Relaxed surfaces of BiFeO3 (R3c)

Miller indices refer to the conventional cell with roughly a = 5.6 Å, c = 13.9 Å. A slab's termination, or an adsorbate's site, needn't be the most stable one. Unless it was free, the lattice is the bulk crystal's, which may come from another functional.

A (11-20) slab with OH added as an adsorbate (Bi6Fe6HO19, net moment 1 μB), relaxed in HSE06+D4 with the first 18 atoms held:
32
Lattice="5.6336 0 0 0.1111 7.927 0 0 0 22.6051" pbc="T T F"
O 0.962 1.723 6.073
O 4.514 5.557 6.395
O 2.232 7.335 6.859
Bi 0.204 7.892 6.983
Fe 2.319 1.881 7.296
Fe 2.899 5.671 7.292
O 2.386 3.791 7.412
Bi 5.605 4.025 7.391
O 3.775 1.216 8.401
O 0.736 5.729 8.516
O 0.98 1.293 8.691
O 3.539 5.867 9.102
O 4.966 3.672 9.588
Bi 2.697 0.04 9.896
Fe 5.243 1.768 10.009
Fe 5.299 5.732 10.097
Bi 2.752 4.004 10.211
O 5.021 7.635 10.517
O 3.465 1.912 10.994
O 1.112 5.224 11.498
O 0.591 1.934 11.608
O 3.843 5.14 11.626
O 2.339 7.803 12.494
Bi 5.701 7.834 12.716
Fe 2.903 1.66 12.809
Fe 2.526 5.763 12.895
Bi 0.153 3.662 12.975
O 2.167 3.259 13.346
O 4.55 1.54 13.667
O 1.317 5.838 14.029
O 3.931 5.963 14.045
H 3.597 6.136 14.929
